Relaxed structures from a DFT study of an adlayer of CH3CH(CH3)O on N/Ti-terminated TiN(100)

They can include metastable forms and reference structures, such as a clean host or a free molecule. Learned potentials proposed many of the starting structures, and made any amorphous part.

A slab (C6H14N48O2Ti48), relaxed in rev-vdW-DF2 with the first 48 atoms held:
118
Lattice="10.7848 0 0 -4.148 9.9552 0 0 0 25" pbc="T T F"
N 0.01 0 6
Ti 2.084 0.415 6
N 4.158 0.83 6
Ti 6.232 1.244 6
N 8.306 1.659 6
Ti -0.405 2.074 6
N 1.669 2.489 6
Ti 3.743 2.904 6
N 5.817 3.318 6
Ti 7.891 3.733 6
N -0.82 4.148 6
Ti 1.254 4.563 6
N 3.328 4.978 6
Ti 5.402 5.392 6
N 7.476 5.807 6
Ti -1.234 6.222 6
N 0.84 6.637 6
Ti 2.914 7.052 6
N 4.988 7.466 6
Ti 7.062 7.881 6
N -1.649 8.296 6
Ti 0.425 8.711 6
N 2.499 9.126 6
Ti 4.573 9.54 6
Ti 0.01 0 8.115
N 2.084 0.415 8.115
Ti 4.158 0.83 8.115
N 6.232 1.244 8.115
Ti 8.306 1.659 8.115
N -0.405 2.074 8.115
Ti 1.669 2.489 8.115
N 3.743 2.904 8.115
Ti 5.817 3.318 8.115
N 7.891 3.733 8.115
Ti -0.82 4.148 8.115
N 1.254 4.563 8.115
Ti 3.328 4.978 8.115
N 5.402 5.392 8.115
Ti 7.476 5.807 8.115
N -1.234 6.222 8.115
Ti 0.84 6.637 8.115
N 2.914 7.052 8.115
Ti 4.988 7.466 8.115
N 7.062 7.881 8.115
Ti -1.649 8.296 8.115
N 0.425 8.711 8.115
Ti 2.499 9.126 8.115
N 4.573 9.54 8.115
N 0.01 0.005 10.245
Ti 2.09 0.427 10.223
N 4.158 0.83 10.238
Ti 6.226 1.233 10.223
N 8.306 1.654 10.246
Ti -0.408 2.113 10.222
N 1.665 2.492 10.242
Ti 3.734 2.892 10.221
N 5.821 3.324 10.246
Ti 7.926 3.75 10.218
Ti 1.218 4.551 10.217
N 3.323 4.975 10.246
Ti 5.405 5.429 10.216
N 7.476 5.807 10.239
Ti -1.237 6.186 10.216
N 0.845 6.639 10.246
Ti 2.95 7.064 10.217
Ti 7.027 7.865 10.218
N -1.653 8.29 10.246
Ti 0.434 8.723 10.221
N 2.503 9.123 10.242
Ti 4.576 9.502 10.222
N -0.82 4.15 10.277
N 4.988 7.465 10.277
Ti 4.158 0.83 12.236
Ti 8.304 1.668 12.23
Ti 1.668 2.491 12.236
Ti 5.807 3.307 12.223
Ti 3.335 4.98 12.229
Ti 7.476 5.808 12.231
Ti 0.832 6.635 12.229
Ti -1.639 8.309 12.223
Ti 2.5 9.124 12.235
Ti -4.136 9.947 12.23
N 7.874 3.728 12.347
N 7.08 7.888 12.347
N 4.572 9.556 12.35
N 2.082 0.413 12.387
N 6.234 1.247 12.387
N -0.404 2.058 12.351
N 3.744 2.907 12.385
N 1.267 4.57 12.355
N 5.402 5.377 12.356
N -1.234 6.239 12.354
N 2.9 7.045 12.354
N 0.424 8.708 12.385
Ti -0.817 4.159 12.555
Ti 4.985 7.456 12.555
O -0.885 4.067 14.404
O 5.049 7.561 14.403
H 6.042 9.341 14.743
H 8.864 2.317 14.768
C 9.299 3.192 15.322
H 7.42 4.276 15.319
C 5.592 8.482 15.312
H 7.483 7.431 15.441
H 3.725 9.557 15.57
H 0.354 2.112 15.716
C 8.158 3.903 16.046
C 6.707 7.821 16.117
C 4.476 9.043 16.19
C -0.423 2.655 16.277
H 8.55 4.762 16.611
H 7.647 3.222 16.744
H 6.302 6.979 16.699
H 3.979 8.22 16.726
H 0.055 3.493 16.806
H 7.174 8.539 16.809
H 4.87 9.758 16.927
H 9.924 1.972 17.019

A slab (C9H21N48O3Ti48), relaxed in rev-vdW-DF2 with the first 48 atoms held:
129
Lattice="10.7848 0 0 -4.148 9.9552 0 0 0 25" pbc="T T F"
N 0.01 0 6
Ti 2.084 0.415 6
N 4.158 0.83 6
Ti 6.232 1.244 6
N 8.306 1.659 6
Ti -0.405 2.074 6
N 1.669 2.489 6
Ti 3.743 2.904 6
N 5.817 3.318 6
Ti 7.891 3.733 6
N -0.82 4.148 6
Ti 1.254 4.563 6
N 3.328 4.978 6
Ti 5.402 5.392 6
N 7.476 5.807 6
Ti -1.234 6.222 6
N 0.84 6.637 6
Ti 2.914 7.052 6
N 4.988 7.466 6
Ti 7.062 7.881 6
N -1.649 8.296 6
Ti 0.425 8.711 6
N 2.499 9.126 6
Ti 4.573 9.54 6
Ti 0.01 0 8.115
N 2.084 0.415 8.115
Ti 4.158 0.83 8.115
N 6.232 1.244 8.115
Ti 8.306 1.659 8.115
N -0.405 2.074 8.115
Ti 1.669 2.489 8.115
N 3.743 2.904 8.115
Ti 5.817 3.318 8.115
N 7.891 3.733 8.115
Ti -0.82 4.148 8.115
N 1.254 4.563 8.115
Ti 3.328 4.978 8.115
N 5.402 5.392 8.115
Ti 7.476 5.807 8.115
N -1.234 6.222 8.115
Ti 0.84 6.637 8.115
N 2.914 7.052 8.115
Ti 4.988 7.466 8.115
N 7.062 7.881 8.115
Ti -1.649 8.296 8.115
N 0.425 8.711 8.115
Ti 2.499 9.126 8.115
N 4.573 9.54 8.115
N 0.01 0.002 10.238
Ti 2.074 0.448 10.222
N 4.156 0.825 10.243
Ti 6.218 1.282 10.217
N 8.308 1.663 10.244
Ti -0.375 2.076 10.219
Ti 3.739 2.908 10.225
Ti 7.861 3.724 10.219
N -0.823 4.145 10.245
Ti 1.262 4.56 10.226
N 3.329 4.979 10.241
Ti 5.404 5.353 10.216
N 7.482 5.808 10.243
Ti -1.192 6.226 10.218
Ti 2.876 7.039 10.214
N 4.983 7.46 10.246
Ti 7.07 7.887 10.223
N -1.647 8.301 10.24
Ti 0.427 8.682 10.218
N 2.497 9.132 10.245
Ti 4.575 9.552 10.221
N 1.671 2.495 10.273
N 5.81 3.317 10.273
N 0.843 6.631 10.274
Ti 0.009 0.001 12.232
Ti 4.155 0.839 12.233
Ti 8.294 1.655 12.228
Ti -0.811 4.148 12.226
Ti 3.328 4.978 12.23
Ti 7.467 5.807 12.227
Ti 4.994 7.481 12.222
Ti -1.649 8.282 12.221
Ti 2.5 9.12 12.227
N 2.083 0.405 12.336
N 3.744 2.904 12.324
N 7.906 3.737 12.346
N 1.254 4.552 12.333
N 5.4 5.411 12.345
N -1.247 6.218 12.347
N 0.422 8.723 12.345
N 6.231 1.233 12.356
N -0.416 2.074 12.351
N 2.926 7.057 12.355
N 7.062 7.88 12.387
N 4.57 9.541 12.385
Ti 5.816 3.316 12.543
Ti 1.668 2.483 12.602
Ti 0.846 6.651 12.562
O 1.73 2.404 14.428
O 5.873 3.411 14.399
O 0.77 6.578 14.403
H 3.519 0.267 14.674
H 7.021 5.094 14.745
H -0.512 5.023 14.847
H -3.101 9.774 14.94
H 4.204 1.864 15.179
H -1.71 7.166 15.202
C 6.43 4.323 15.308
H 4.645 5.557 15.349
C 3.487 1.069 15.437
C 0.024 5.865 15.357
C 2.07 1.632 15.559
H 8.198 3.115 15.652
C 1.021 0.541 15.775
H 0.014 0.981 15.833
H 1.701 4.613 15.883
C -1.02 6.791 15.976
C 5.317 5.049 16.059
C 7.393 3.587 16.237
H 3.806 0.607 16.385
H 2.048 2.313 16.434
C 0.969 5.258 16.389
H -0.52 7.654 16.443
H 4.72 4.328 16.64
H 5.729 5.803 16.749
H -1.614 6.27 16.742
H -2.932 9.939 16.705
H 6.852 2.799 16.782
H 1.505 6.058 16.924
H 7.848 4.273 16.967
H 0.413 4.652 17.122

A slab (C9H21N48O3Ti48), relaxed in rev-vdW-DF2 with the first 48 atoms held:
129
Lattice="10.7848 0 0 -4.148 9.9552 0 0 0 25" pbc="T T F"
N 0.01 0 6
Ti 2.084 0.415 6
N 4.158 0.83 6
Ti 6.232 1.244 6
N 8.306 1.659 6
Ti -0.405 2.074 6
N 1.669 2.489 6
Ti 3.743 2.904 6
N 5.817 3.318 6
Ti 7.891 3.733 6
N -0.82 4.148 6
Ti 1.254 4.563 6
N 3.328 4.978 6
Ti 5.402 5.392 6
N 7.476 5.807 6
Ti -1.234 6.222 6
N 0.84 6.637 6
Ti 2.914 7.052 6
N 4.988 7.466 6
Ti 7.062 7.881 6
N -1.649 8.296 6
Ti 0.425 8.711 6
N 2.499 9.126 6
Ti 4.573 9.54 6
Ti 0.01 0 8.115
N 2.084 0.415 8.115
Ti 4.158 0.83 8.115
N 6.232 1.244 8.115
Ti 8.306 1.659 8.115
N -0.405 2.074 8.115
Ti 1.669 2.489 8.115
N 3.743 2.904 8.115
Ti 5.817 3.318 8.115
N 7.891 3.733 8.115
Ti -0.82 4.148 8.115
N 1.254 4.563 8.115
Ti 3.328 4.978 8.115
N 5.402 5.392 8.115
Ti 7.476 5.807 8.115
N -1.234 6.222 8.115
Ti 0.84 6.637 8.115
N 2.914 7.052 8.115
Ti 4.988 7.466 8.115
N 7.062 7.881 8.115
Ti -1.649 8.296 8.115
N 0.425 8.711 8.115
Ti 2.499 9.126 8.115
N 4.573 9.54 8.115
N 0.009 0.001 10.24
Ti 2.069 0.444 10.22
N 4.162 0.828 10.243
Ti 6.26 1.259 10.22
Ti -0.4 2.066 10.23
Ti 3.713 2.906 10.216
N 5.812 3.316 10.241
Ti 7.898 3.696 10.217
N -0.818 4.147 10.243
Ti 1.26 4.559 10.231
N 3.327 4.98 10.242
Ti 5.396 5.38 10.219
N 7.484 5.803 10.244
Ti -1.193 6.229 10.218
Ti 2.876 7.042 10.217
N 4.982 7.471 10.247
Ti 7.072 7.894 10.221
N -1.647 8.302 10.238
Ti 0.425 8.683 10.218
N 2.501 9.127 10.241
Ti 4.574 9.579 10.219
N 8.313 1.659 10.275
N 1.664 2.494 10.274
N 0.843 6.632 10.275
Ti 4.147 0.838 12.218
Ti 5.825 3.324 12.227
Ti -0.823 4.148 12.23
Ti 3.328 4.976 12.233
Ti 7.466 5.814 12.219
Ti 4.995 7.461 12.223
Ti -1.644 8.282 12.221
Ti 2.5 9.128 12.228
Ti -4.134 9.952 12.241
N 2.093 0.407 12.336
N 6.219 1.242 12.347
N -0.41 2.074 12.329
N 3.752 2.905 12.349
N 7.887 3.751 12.35
N 1.255 4.554 12.334
N -1.246 6.218 12.348
N 5.403 5.394 12.383
N 2.927 7.058 12.356
N 7.064 7.878 12.382
N 0.426 8.727 12.35
N 4.577 9.525 12.351
Ti 8.305 1.653 12.552
Ti 1.67 2.486 12.601
Ti 0.847 6.652 12.564
O 8.21 1.686 14.403
O 1.641 2.394 14.426
O 0.781 6.578 14.406
H -3.313 9.694 14.668
H 6.35 2.474 14.823
H -0.414 4.953 14.842
H 3.28 0.292 14.998
H 10.348 0.927 15.164
H -1.723 7.042 15.193
C 0.534 0.484 15.431
C 7.258 2.087 15.355
C 0.069 5.824 15.355
H 6.399 0.099 15.541
C 1.609 1.564 15.565
H 8.117 4.062 15.555
C 3 0.981 15.815
H 3.747 1.787 15.869
H 1.796 4.647 15.9
C -1.028 6.689 15.973
C 6.832 0.879 16.187
C 7.828 3.221 16.201
H 1.34 2.207 16.428
C 1.038 5.27 16.395
H -3.732 9.886 16.377
H -0.577 7.568 16.459
H 7.708 0.455 16.701
H 8.725 2.876 16.741
H -1.606 6.127 16.722
H 3.029 0.412 16.757
H 6.081 1.16 16.941
H 7.09 3.579 16.936
H 1.538 6.099 16.919
H 0.505 4.654 17.136

A slab (C9H21N48O3Ti48), relaxed in rev-vdW-DF2 with the first 48 atoms held:
129
Lattice="10.7848 0 0 -4.148 9.9552 0 0 0 25" pbc="T T F"
N 0.01 0 6
Ti 2.084 0.415 6
N 4.158 0.83 6
Ti 6.232 1.244 6
N 8.306 1.659 6
Ti -0.405 2.074 6
N 1.669 2.489 6
Ti 3.743 2.904 6
N 5.817 3.318 6
Ti 7.891 3.733 6
N -0.82 4.148 6
Ti 1.254 4.563 6
N 3.328 4.978 6
Ti 5.402 5.392 6
N 7.476 5.807 6
Ti -1.234 6.222 6
N 0.84 6.637 6
Ti 2.914 7.052 6
N 4.988 7.466 6
Ti 7.062 7.881 6
N -1.649 8.296 6
Ti 0.425 8.711 6
N 2.499 9.126 6
Ti 4.573 9.54 6
Ti 0.01 0 8.115
N 2.084 0.415 8.115
Ti 4.158 0.83 8.115
N 6.232 1.244 8.115
Ti 8.306 1.659 8.115
N -0.405 2.074 8.115
Ti 1.669 2.489 8.115
N 3.743 2.904 8.115
Ti 5.817 3.318 8.115
N 7.891 3.733 8.115
Ti -0.82 4.148 8.115
N 1.254 4.563 8.115
Ti 3.328 4.978 8.115
N 5.402 5.392 8.115
Ti 7.476 5.807 8.115
N -1.234 6.222 8.115
Ti 0.84 6.637 8.115
N 2.914 7.052 8.115
Ti 4.988 7.466 8.115
N 7.062 7.881 8.115
Ti -1.649 8.296 8.115
N 0.425 8.711 8.115
Ti 2.499 9.126 8.115
N 4.573 9.54 8.115
N 0.01 0.002 10.238
Ti 2.074 0.448 10.223
N 4.156 0.825 10.243
Ti 6.218 1.281 10.217
N 8.308 1.663 10.244
Ti -0.374 2.076 10.219
Ti 3.739 2.908 10.225
Ti 7.86 3.724 10.219
N -0.823 4.145 10.245
Ti 1.262 4.56 10.226
N 3.329 4.979 10.242
Ti 5.404 5.354 10.216
N 7.482 5.808 10.243
Ti -1.192 6.226 10.218
Ti 2.876 7.039 10.214
N 4.983 7.46 10.246
Ti 7.07 7.887 10.223
N -1.647 8.301 10.24
Ti 0.427 8.682 10.218
N 2.498 9.132 10.245
Ti 4.575 9.552 10.221
N 1.671 2.495 10.274
N 5.81 3.317 10.273
N 0.843 6.631 10.274
Ti 0.009 0.001 12.232
Ti 4.155 0.839 12.233
Ti 8.294 1.655 12.228
Ti -0.811 4.148 12.226
Ti 3.329 4.978 12.23
Ti 7.467 5.807 12.227
Ti 4.995 7.48 12.223
Ti -1.649 8.282 12.222
Ti 2.5 9.12 12.227
N 2.084 0.405 12.336
N 3.745 2.904 12.326
N 7.906 3.737 12.345
N 1.255 4.552 12.333
N 5.4 5.412 12.346
N -1.246 6.217 12.348
N 0.423 8.723 12.345
N 6.232 1.232 12.355
N -0.416 2.074 12.351
N 2.926 7.057 12.355
N 7.062 7.88 12.387
N 4.57 9.541 12.385
Ti 5.816 3.315 12.543
Ti 1.668 2.483 12.602
Ti 0.846 6.651 12.562
O 1.728 2.406 14.428
O 5.883 3.408 14.399
O 0.771 6.581 14.403
H 3.517 0.273 14.682
H 7.075 5.063 14.732
H -0.516 5.032 14.851
H -3.104 9.776 14.941
H 4.198 1.87 15.192
H -1.711 7.178 15.189
C 6.516 4.273 15.303
C 3.481 1.074 15.446
C 0.02 5.874 15.358
H 8.291 3.036 15.466
H 4.755 5.519 15.523
C 2.062 1.636 15.561
C 1.014 0.544 15.775
H 0.006 0.983 15.828
H 1.694 4.625 15.897
C -1.025 6.806 15.969
C 7.535 3.489 16.128
C 5.47 4.978 16.162
H 3.796 0.612 16.395
H 2.036 2.318 16.436
C 0.96 5.271 16.398
H -0.526 7.671 16.433
H 7.025 2.683 16.677
H -1.624 6.29 16.735
H -2.943 9.944 16.706
H 4.909 4.239 16.756
H 5.94 5.699 16.849
H 8.052 4.138 16.851
H 1.493 6.073 16.933
H 0.401 4.667 17.129

A slab (C12H28N48O4Ti48), relaxed in rev-vdW-DF2 with the first 48 atoms held:
140
Lattice="10.7848 0 0 -4.148 9.9552 0 0 0 25" pbc="T T F"
N 0.01 0 6
Ti 2.084 0.415 6
N 4.158 0.83 6
Ti 6.232 1.244 6
N 8.306 1.659 6
Ti -0.405 2.074 6
N 1.669 2.489 6
Ti 3.743 2.904 6
N 5.817 3.318 6
Ti 7.891 3.733 6
N -0.82 4.148 6
Ti 1.254 4.563 6
N 3.328 4.978 6
Ti 5.402 5.392 6
N 7.476 5.807 6
Ti -1.234 6.222 6
N 0.84 6.637 6
Ti 2.914 7.052 6
N 4.988 7.466 6
Ti 7.062 7.881 6
N -1.649 8.296 6
Ti 0.425 8.711 6
N 2.499 9.126 6
Ti 4.573 9.54 6
Ti 0.01 0 8.115
N 2.084 0.415 8.115
Ti 4.158 0.83 8.115
N 6.232 1.244 8.115
Ti 8.306 1.659 8.115
N -0.405 2.074 8.115
Ti 1.669 2.489 8.115
N 3.743 2.904 8.115
Ti 5.817 3.318 8.115
N 7.891 3.733 8.115
Ti -0.82 4.148 8.115
N 1.254 4.563 8.115
Ti 3.328 4.978 8.115
N 5.402 5.392 8.115
Ti 7.476 5.807 8.115
N -1.234 6.222 8.115
Ti 0.84 6.637 8.115
N 2.914 7.052 8.115
Ti 4.988 7.466 8.115
N 7.062 7.881 8.115
Ti -1.649 8.296 8.115
N 0.425 8.711 8.115
Ti 2.499 9.126 8.115
N 4.573 9.54 8.115
N 0.011 0.002 10.24
Ti 2.074 0.448 10.217
N 4.165 0.828 10.242
Ti 6.264 1.248 10.217
Ti -0.403 2.072 10.227
Ti 3.711 2.902 10.215
N 5.811 3.323 10.243
Ti 7.9 3.705 10.214
N -0.818 4.147 10.24
Ti 1.254 4.56 10.229
N 3.327 4.979 10.242
Ti 5.39 5.425 10.217
N 7.482 5.805 10.24
Ti -1.2 6.224 10.216
Ti 2.913 7.053 10.229
Ti 7.033 7.883 10.216
N -1.653 8.301 10.239
Ti 0.436 8.684 10.216
N 2.503 9.126 10.242
Ti 4.578 9.54 10.227
N 8.314 1.655 10.271
N 1.663 2.494 10.274
N 0.848 6.633 10.272
N 4.982 7.472 10.272
Ti 4.147 0.839 12.216
Ti 5.828 3.313 12.216
Ti -0.825 4.149 12.228
Ti 3.327 4.972 12.23
Ti 7.464 5.817 12.213
Ti -1.633 8.284 12.211
Ti 2.499 9.129 12.23
Ti -4.13 9.953 12.239
N 2.094 0.405 12.33
N 6.221 1.246 12.348
N -0.41 2.074 12.323
N 7.884 3.75 12.346
N 1.255 4.552 12.334
N 5.404 5.381 12.341
N -1.245 6.222 12.337
N 2.907 7.05 12.338
N 7.078 7.883 12.348
N 4.577 9.538 12.332
N 3.753 2.906 12.35
N 0.426 8.724 12.351
Ti 8.308 1.659 12.559
Ti 1.667 2.484 12.601
Ti 0.843 6.648 12.57
Ti 4.996 7.473 12.571
O 8.239 1.694 14.399
O 1.625 2.369 14.423
O 0.729 6.55 14.415
O 4.961 7.373 14.407
H -3.295 9.634 14.625
H -0.627 5.02 14.711
H 3.856 5.696 14.883
H 3.281 0.29 15.016
H 6.496 2.626 14.978
H 6.309 5.178 15.032
H 10.332 0.849 15.081
H -1.798 7.175 15.077
H 6.213 0.162 15.219
C -0.101 5.825 15.29
C 0.519 0.422 15.374
C 7.327 2.018 15.417
C 4.559 6.422 15.364
C 1.57 1.521 15.55
C 2.963 0.962 15.834
H 3.693 1.781 15.919
H 1.516 4.53 15.898
C 5.777 5.656 15.87
C -1.162 6.755 15.874
C 6.735 0.739 16
H 8.456 3.769 16.014
H 2.907 7.607 16.106
H -3.773 9.818 16.313
H 7.541 0.113 16.409
H 1.264 2.148 16.412
C 0.732 5.141 16.368
H 6.472 6.346 16.375
H -0.671 7.588 16.402
C 8.036 2.862 16.473
C 3.814 7.123 16.494
H 5.48 4.87 16.582
H -1.813 6.221 16.584
H 2.976 0.38 16.768
H 6.014 0.962 16.801
H 8.861 2.284 16.918
H 4.467 7.887 16.944
H 0.098 4.486 16.985
H 1.199 5.894 17.02
H 7.344 3.162 17.274
H 3.523 6.404 17.274

A slab (C12H28N48O4Ti48), relaxed in rev-vdW-DF2 with the first 48 atoms held:
140
Lattice="10.7848 0 0 -4.148 9.9552 0 0 0 25" pbc="T T F"
N 0.01 0 6
Ti 2.084 0.415 6
N 4.158 0.83 6
Ti 6.232 1.244 6
N 8.306 1.659 6
Ti -0.405 2.074 6
N 1.669 2.489 6
Ti 3.743 2.904 6
N 5.817 3.318 6
Ti 7.891 3.733 6
N -0.82 4.148 6
Ti 1.254 4.563 6
N 3.328 4.978 6
Ti 5.402 5.392 6
N 7.476 5.807 6
Ti -1.234 6.222 6
N 0.84 6.637 6
Ti 2.914 7.052 6
N 4.988 7.466 6
Ti 7.062 7.881 6
N -1.649 8.296 6
Ti 0.425 8.711 6
N 2.499 9.126 6
Ti 4.573 9.54 6
Ti 0.01 0 8.115
N 2.084 0.415 8.115
Ti 4.158 0.83 8.115
N 6.232 1.244 8.115
Ti 8.306 1.659 8.115
N -0.405 2.074 8.115
Ti 1.669 2.489 8.115
N 3.743 2.904 8.115
Ti 5.817 3.318 8.115
N 7.891 3.733 8.115
Ti -0.82 4.148 8.115
N 1.254 4.563 8.115
Ti 3.328 4.978 8.115
N 5.402 5.392 8.115
Ti 7.476 5.807 8.115
N -1.234 6.222 8.115
Ti 0.84 6.637 8.115
N 2.914 7.052 8.115
Ti 4.988 7.466 8.115
N 7.062 7.881 8.115
Ti -1.649 8.296 8.115
N 0.425 8.711 8.115
Ti 2.499 9.126 8.115
N 4.573 9.54 8.115
N 0.009 0.003 10.242
Ti 2.073 0.448 10.218
N 4.165 0.828 10.24
Ti 6.267 1.245 10.217
Ti -0.408 2.075 10.232
Ti 3.712 2.905 10.215
N 5.813 3.323 10.239
Ti 7.905 3.707 10.215
N -0.817 4.148 10.241
Ti 1.255 4.562 10.232
N 3.326 4.98 10.238
Ti 5.39 5.427 10.215
N 7.482 5.805 10.238
Ti -1.2 6.223 10.217
Ti 2.913 7.052 10.232
Ti 7.031 7.882 10.215
N -1.653 8.301 10.239
Ti 0.438 8.684 10.216
N 2.502 9.125 10.238
Ti 4.575 9.536 10.231
N 8.314 1.655 10.274
N 1.662 2.495 10.277
N 0.848 6.634 10.276
N 4.982 7.472 10.276
Ti 4.148 0.841 12.213
Ti 5.831 3.312 12.206
Ti -0.824 4.151 12.238
Ti 3.331 4.977 12.236
Ti 7.464 5.818 12.21
Ti -1.634 8.29 12.211
Ti 2.5 9.126 12.232
Ti -4.136 9.952 12.235
N 2.091 0.406 12.339
N 6.221 1.248 12.341
N -0.416 2.072 12.338
N 3.76 2.906 12.343
N 7.886 3.749 12.348
N 1.256 4.557 12.327
N 5.411 5.382 12.328
N -1.247 6.227 12.337
N 2.908 7.051 12.329
N 0.421 8.725 12.346
N 4.577 9.528 12.334
N 7.075 7.883 12.35
Ti 8.301 1.661 12.571
Ti 1.675 2.487 12.577
Ti 0.832 6.641 12.579
Ti 4.993 7.458 12.595
O 8.179 1.613 14.414
O 1.662 2.443 14.41
O 0.784 6.592 14.412
O 4.974 7.333 14.425
H 4.13 4.644 14.606
H 2.14 9.488 14.621
H -1.415 4.903 14.726
H -3.154 9.733 14.768
H 3.424 0.491 15.047
H 0.171 4.093 15.036
H 6.55 5.199 15.008
H 2.852 5.87 14.982
H 6.276 1.91 15.128
H -0.324 0.913 15.238
H -1.647 7.405 15.202
C 3.789 5.41 15.329
C 7.208 1.365 15.405
C -0.553 4.832 15.415
C 0.671 0.529 15.512
C 4.871 6.472 15.537
H 3.671 9.237 15.514
C 2.742 9.826 15.487
C 1.686 1.673 15.587
C 0.112 6.199 15.585
C 3.111 1.187 15.847
C 6.234 5.851 15.843
H 3.808 2.038 15.865
H 6.991 6.635 15.984
C -0.879 7.288 15.986
H -0.359 8.248 16.11
H 3.581 4.871 16.268
H 1.388 2.341 16.424
H -0.945 4.465 16.377
H 0.875 6.109 16.387
H 4.571 7.097 16.405
H 2.136 9.596 16.378
H 0.59 0.009 16.48
H 7.955 2.976 16.645
C 7.705 1.911 16.742
H 3.181 0.651 16.806
H 6.192 5.234 16.754
H -1.389 7.036 16.929
H 8.608 1.368 17.063
H 6.933 1.8 17.52

A slab (C12H28N48O4Ti48), relaxed in rev-vdW-DF2 with the first 48 atoms held:
140
Lattice="10.7848 0 0 -4.148 9.9552 0 0 0 25" pbc="T T F"
N 0.01 0 6
Ti 2.084 0.415 6
N 4.158 0.83 6
Ti 6.232 1.244 6
N 8.306 1.659 6
Ti -0.405 2.074 6
N 1.669 2.489 6
Ti 3.743 2.904 6
N 5.817 3.318 6
Ti 7.891 3.733 6
N -0.82 4.148 6
Ti 1.254 4.563 6
N 3.328 4.978 6
Ti 5.402 5.392 6
N 7.476 5.807 6
Ti -1.234 6.222 6
N 0.84 6.637 6
Ti 2.914 7.052 6
N 4.988 7.466 6
Ti 7.062 7.881 6
N -1.649 8.296 6
Ti 0.425 8.711 6
N 2.499 9.126 6
Ti 4.573 9.54 6
Ti 0.01 0 8.115
N 2.084 0.415 8.115
Ti 4.158 0.83 8.115
N 6.232 1.244 8.115
Ti 8.306 1.659 8.115
N -0.405 2.074 8.115
Ti 1.669 2.489 8.115
N 3.743 2.904 8.115
Ti 5.817 3.318 8.115
N 7.891 3.733 8.115
Ti -0.82 4.148 8.115
N 1.254 4.563 8.115
Ti 3.328 4.978 8.115
N 5.402 5.392 8.115
Ti 7.476 5.807 8.115
N -1.234 6.222 8.115
Ti 0.84 6.637 8.115
N 2.914 7.052 8.115
Ti 4.988 7.466 8.115
N 7.062 7.881 8.115
Ti -1.649 8.296 8.115
N 0.425 8.711 8.115
Ti 2.499 9.126 8.115
N 4.573 9.54 8.115
N 0.009 0.001 10.24
Ti 2.072 0.446 10.217
N 4.164 0.825 10.241
Ti 6.263 1.245 10.215
Ti -0.401 2.07 10.228
Ti 3.713 2.9 10.215
N 5.811 3.321 10.239
Ti 7.901 3.7 10.215
N -0.818 4.146 10.238
Ti 1.256 4.56 10.227
N 3.328 4.979 10.242
Ti 5.392 5.422 10.213
N 7.482 5.804 10.241
Ti -1.201 6.224 10.214
Ti 2.918 7.055 10.233
Ti 7.029 7.883 10.217
N -1.654 8.3 10.239
Ti 0.438 8.682 10.218
N 2.503 9.126 10.243
Ti 4.576 9.544 10.233
N 8.313 1.655 10.273
N 1.664 2.494 10.273
N 0.849 6.632 10.273
N 4.983 7.472 10.275
Ti 0.013 0.003 12.242
Ti 4.147 0.835 12.215
Ti 5.824 3.31 12.213
Ti -0.817 4.147 12.224
Ti 3.329 4.971 12.227
Ti 7.464 5.813 12.213
Ti -1.635 8.283 12.21
Ti 2.501 9.13 12.237
N 2.094 0.403 12.327
N 6.219 1.243 12.338
N -0.406 2.076 12.318
N 7.887 3.746 12.344
N 1.257 4.55 12.335
N 5.407 5.378 12.343
N -1.247 6.218 12.335
N 2.913 7.048 12.341
N 4.572 9.556 12.339
N 3.753 2.903 12.35
N 7.074 7.879 12.354
N 0.424 8.721 12.354
Ti 8.296 1.673 12.572
Ti 1.672 2.479 12.6
Ti 0.837 6.646 12.562
Ti 5.001 7.465 12.583
O 8.25 1.825 14.418
O 1.632 2.344 14.426
O 0.729 6.539 14.407
O 4.927 7.466 14.407
H -3.276 9.573 14.573
H 5.743 2.794 14.761
H -0.425 4.862 14.76
H 2.454 8.638 14.784
H 10.329 0.797 14.95
H 3.276 0.257 15.013
H 8.031 3.788 14.978
H -1.828 6.907 15.07
H 3.356 6.442 15.241
C 0.498 0.369 15.294
C -0.004 5.747 15.308
C 7.845 2.768 15.386
C 1.542 1.464 15.527
C 4.022 7.297 15.478
C 3.16 8.549 15.63
C 6.351 2.63 15.669
H 3.791 9.449 15.666
C 2.921 0.889 15.846
H 1.723 4.604 15.941
C -1.168 6.554 15.879
H 6.125 1.615 16.03
H 3.645 1.7 16.008
H -3.851 9.771 16.226
H 1.212 2.07 16.397
H -1.042 2.706 16.431
H 6.023 3.362 16.424
C 0.925 5.21 16.394
H -0.782 7.433 16.419
H 2.541 8.494 16.539
H -1.77 5.948 16.574
H 5.458 6.103 16.576
C 8.674 2.594 16.656
C 4.812 6.978 16.744
H 2.886 0.262 16.751
H 1.377 6.049 16.946
H 5.451 7.831 17.022
H 8.51 1.593 17.086
H 0.37 4.583 17.108
H 8.394 3.348 17.409
H 4.135 6.758 17.584
